Relaxed surfaces of GaMn3 (Pm-3m)

Miller indices refer to the conventional cell with roughly a = 3.8 Å. A slab's termination, or an adsorbate's site, needn't be the most stable one. Unless it was free, the lattice is the bulk crystal's, which may come from another functional.

A (111) slab (10 Ga and 30 Mn atoms), relaxed in r2SCAN with the first 8 atoms held:
40
Lattice="5.4478 0 0 0 9.4171 0 0 0 23.2457" pbc="T T F"
Ga 2.724 1.503 11.584
Mn 1.362 3.91 11.621
Mn 4.086 3.91 11.621
Ga 0 6.212 11.584
Mn 1.362 8.618 11.621
Mn 4.086 8.618 11.621
Mn 0 1.614 11.662
Mn 2.724 6.322 11.662
Ga 0 0.049 7.14
Mn 1.346 2.438 7.119
Mn 4.101 2.438 7.119
Ga 2.724 4.757 7.14
Mn 1.377 7.146 7.119
Mn 4.07 7.146 7.119
Mn 2.724 0.135 7.187
Mn 0 4.843 7.187
Mn 1.353 0.817 9.403
Mn 4.095 0.817 9.403
Ga 0 3.106 9.381
Mn 2.724 3.22 9.419
Mn 1.371 5.525 9.403
Mn 4.077 5.525 9.403
Ga 2.724 7.815 9.381
Mn 0 7.929 9.419
Mn 1.372 2.284 13.841
Mn 4.076 2.284 13.841
Ga 2.724 4.602 13.8
Mn 1.352 6.992 13.841
Mn 4.096 6.992 13.841
Ga 0 9.31 13.8
Mn 0 4.692 13.899
Mn 2.724 9.401 13.899
Mn 1.382 0.682 16.123
Mn 4.066 0.682 16.123
Ga 0 2.986 16.062
Mn 1.342 5.391 16.123
Mn 4.106 5.391 16.123
Ga 2.724 7.695 16.062
Mn 2.724 3.097 16.202
Mn 0 7.805 16.202

A (110) slab (8 Ga and 24 Mn atoms), relaxed in r2SCAN:
32
Lattice="5.4478 0 0 0 7.6813 0 0 0 25.1755" pbc="T T F"
Mn 1.333 2.776 7.156
Mn 4.115 2.776 7.156
Mn 0 4.864 8.349
Mn 0 0.791 8.368
Ga 2.724 0.809 8.478
Ga 2.724 4.629 8.484
Mn 1.371 6.597 9.814
Mn 4.077 6.597 9.814
Mn 1.359 2.767 9.879
Mn 4.089 2.767 9.879
Ga 0 0.758 11.198
Mn 2.724 0.919 11.204
Ga 0 4.643 11.232
Mn 2.724 4.775 11.235
Mn 1.362 2.783 12.598
Mn 4.086 2.783 12.598
Mn 1.362 6.625 12.576
Mn 4.086 6.625 12.576
Ga 2.724 0.802 13.943
Mn 0 0.934 13.94
Ga 2.724 4.598 13.976
Mn 0 4.759 13.969
Mn 1.365 6.607 15.294
Mn 4.083 6.607 15.294
Mn 1.353 2.757 15.36
Mn 4.094 2.757 15.36
Ga 0 0.789 16.689
Ga 0 4.65 16.697
Mn 2.724 1.022 16.823
Mn 2.724 4.632 16.807
Mn 1.391 6.618 18.018
Mn 4.057 6.618 18.018

A (100) slab (4 Ga and 12 Mn atoms, net moment 3 μB), relaxed in r2SCAN with the first 8 atoms held:
16
Lattice="3.8522 0 0 0 3.8522 0 0 0 27.7867" pbc="T T F"
Ga 0 0 10.981
Mn 1.926 1.926 11.116
Mn 1.926 0 12.965
Mn 0 1.926 12.965
Ga 0 0 14.821
Mn 1.926 1.926 14.957
Mn 1.926 0 16.806
Mn 0 1.926 16.806
Mn 1.926 1.926 7.32
Ga 0 0 7.404
Mn 1.926 0 9.186
Mn 0 1.926 9.186
Ga 0 0 18.579
Mn 1.926 1.926 18.748
Mn 1.926 0 20.547
Mn 0 1.926 20.547

A (221) slab (8 Ga and 24 Mn atoms, net moment 0.5 μB), relaxed in r2SCAN with the first 12 atoms held:
32
Lattice="5.4478 0 0 2.7239 8.15 0 0 0 23.9287" pbc="T T F"
Mn 1.362 0.443 10.371
Mn 4.086 0.443 10.371
Ga 2.724 6.267 10.991
Mn 5.448 6.395 11.036
Mn 1.362 4.063 11.654
Mn 4.086 4.063 11.654
Ga 5.448 1.737 12.274
Mn 2.724 1.864 12.32
Mn 4.086 7.682 12.938
Mn 6.81 7.682 12.938
Ga 5.448 5.357 13.558
Mn 2.724 5.484 13.603
Ga 5.448 3.547 7.25
Mn 2.724 3.795 7.168
Mn 1.375 1.393 7.763
Mn 4.073 1.393 7.763
Ga 5.448 7.24 8.426
Mn 2.724 7.274 8.364
Mn 4.099 5.006 9.065
Mn 6.796 5.006 9.065
Ga 2.724 2.64 9.733
Mn 5.448 2.746 9.762
Mn 1.355 3.132 14.205
Mn 4.093 3.132 14.205
Ga 2.724 0.796 14.854
Mn 5.448 0.924 14.881
Mn 4.06 6.762 15.608
Mn 6.836 6.762 15.608
Ga 2.724 4.415 16.173
Mn 5.448 4.526 16.287
Mn 1.336 2.155 16.766
Mn 4.112 2.155 16.766
